Relaxed surfaces of BaHgTe2 (Pa-3)

Miller indices refer to the conventional cell with roughly a = 8.6 Å. A slab's termination, or an adsorbate's site, needn't be the most stable one. Unless it was free, the lattice is the bulk crystal's, which may come from another functional.

A (201) slab (12 Ba, 12 Hg and 24 Te atoms), relaxed in r2SCAN+rVV10 with the first 18 atoms held:
48
Lattice="8.5625 0 0 0 19.1464 0 0 0 26.7435" pbc="T T F"
Te 5.813 1.774 11.185
Te 1.532 9.714 11.729
Te 1.532 1.229 12.274
Hg 0 7.659 12.414
Ba 4.281 7.659 12.414
Ba 0 17.232 12.414
Hg 4.281 17.232 12.414
Te 7.03 14.088 12.555
Te 7.03 5.603 13.1
Te 2.749 13.543 13.644
Te 2.749 5.059 14.188
Hg 0 1.915 14.329
Ba 4.281 1.915 14.329
Ba 0 11.488 14.329
Hg 4.281 11.488 14.329
Te 5.813 17.917 14.47
Te 5.813 9.432 15.014
Te 1.532 17.373 15.559
Te 1.771 1.945 8.046
Te 7.815 6.284 8.041
Te 1.482 12.691 8.427
Ba 0.041 9.538 8.719
Hg 0.213 19.077 8.764
Ba 4.311 18.951 8.871
Hg 5.565 7.306 9.068
Te 7.128 17.072 9.262
Te 3.059 5.994 9.567
Te 5.617 9.945 10.168
Hg 4.308 3.799 10.376
Ba 0.1 3.897 10.402
Te 2.763 16.347 10.418
Ba 4.209 13.109 10.548
Hg 0.051 13.413 10.516
Hg 4.332 5.733 16.227
Ba 8.49 6.038 16.195
Te 7.044 2.799 16.325
Ba 4.381 15.25 16.342
Hg 0.027 15.348 16.368
Te 1.336 9.201 16.576
Te 7.34 13.152 17.176
Te 2.847 2.074 17.482
Hg 1.284 11.84 17.675
Ba 0.03 0.195 17.873
Hg 4.495 0.069 17.98
Ba 4.323 9.609 18.024
Te 5.764 6.455 18.317
Te 3.534 12.863 18.703
Te 6.053 17.201 18.698

A (410) slab (20 Ba, 20 Hg and 40 Te atoms), relaxed in r2SCAN+rVV10 with the first 44 atoms held:
80
Lattice="8.5625 0 0 0 35.3042 0 0 0 30.1946" pbc="T T F"
Ba 0 7.269 12.13
Hg 4.281 7.269 12.13
Hg 0 24.921 12.13
Ba 4.281 24.921 12.13
Te 1.532 13.28 12.206
Te 2.749 30.932 12.206
Te 2.749 0.076 12.349
Te 1.532 17.729 12.349
Hg 0 3.115 13.168
Ba 4.281 3.115 13.168
Ba 0 20.767 13.168
Hg 4.281 20.767 13.168
Te 5.813 6.154 13.988
Te 7.03 23.806 13.988
Te 5.813 10.602 14.13
Te 7.03 28.254 14.13
Hg 0 16.614 14.207
Ba 4.281 16.614 14.207
Ba 0 34.266 14.207
Hg 4.281 34.266 14.207
Te 1.532 4.973 14.283
Te 2.749 22.625 14.283
Te 1.532 9.422 14.425
Te 2.749 27.074 14.425
Ba 0 12.46 15.245
Hg 4.281 12.46 15.245
Hg 0 30.112 15.245
Ba 4.281 30.112 15.245
Te 7.03 15.499 16.064
Te 5.813 33.151 16.064
Te 5.813 2.296 16.207
Te 7.03 19.948 16.207
Hg 0 8.307 16.283
Ba 4.281 8.307 16.283
Ba 0 25.959 16.283
Hg 4.281 25.959 16.283
Te 2.749 14.318 16.36
Te 1.532 31.97 16.36
Te 1.532 1.115 16.502
Te 2.749 18.767 16.502
Ba 0 4.153 17.322
Hg 4.281 4.153 17.322
Hg 0 21.806 17.322
Ba 4.281 21.806 17.322
Te 6.133 0.1 8.063
Te 1.716 33.764 8.087
Ba 0.519 1.417 9.229
Hg 4.504 1.871 9.153
Te 2.911 3.798 10.032
Hg 0.131 32.98 10.029
Te 5.885 27.211 10.093
Ba 4.399 33.285 10.147
Te 6.94 9.56 10.154
Te 2.687 8.225 10.259
Te 1.58 25.884 10.261
Ba 4.077 11.103 11.24
Ba 0.102 28.854 11.199
Hg 4.327 28.987 11.25
Hg 0.068 11.263 11.269
Te 7.109 31.971 11.903
Te 7.046 1.3 11.992
Te 5.85 18.953 12.098
Te 7.004 7.163 18.114
Te 5.85 24.892 18.09
Ba 4.3 35.256 18.249
Hg 8.308 0.34 18.342
Ba 0.024 17.539 18.308
Te 2.718 5.968 18.42
Te 7.399 11.606 18.41
Hg 4.277 17.629 18.382
Te 1.568 23.645 18.368
Te 3.173 10.582 18.714
Ba 4.659 13.74 19.185
Hg 0.431 13.566 19.262
Ba 0.399 9.054 20.192
Te 1.904 15.461 20.334
Te 5.916 16.786 20.263
Hg 4.999 9.635 20.441
Te 6.812 35.299 20.429
Te 6.518 8.915 22.423

A (110) slab (8 Ba, 8 Hg and 16 Te atoms), relaxed in r2SCAN+rVV10 with the first 16 atoms held:
32
Lattice="8.5625 0 0 0 12.1092 0 0 0 30.076" pbc="T T F"
Te 7.03 9.082 13.094
Ba 0 0 13.955
Hg 4.281 0 13.955
Te 5.813 3.888 13.955
Ba 0 6.055 13.955
Hg 4.281 6.055 13.955
Te 2.749 8.221 13.955
Te 1.532 3.027 14.815
Te 5.813 0 16.121
Hg 0 3.027 16.982
Ba 4.281 3.027 16.982
Te 7.03 6.915 16.982
Hg 0 9.082 16.982
Ba 4.281 9.082 16.982
Te 1.532 11.249 16.982
Te 2.749 6.055 17.843
Te 2.621 2.047 8.01
Ba 8.514 12.011 7.991
Te 5.807 9.951 8.067
Hg 4.007 11.89 8.208
Te 1.551 9.185 8.765
Hg 0.43 3.105 10.813
Te 7.214 1.117 10.854
Ba 4.238 2.911 10.935
Ba 4.201 9.006 10.922
Hg 8.509 9.194 10.868
Te 1.812 5.356 11.071
Te 2.797 12.052 11.775
Te 7.026 3.045 19.132
Hg 4.556 6.536 19.761
Ba 8.458 5.984 19.907
Te 6.05 7.554 21.616
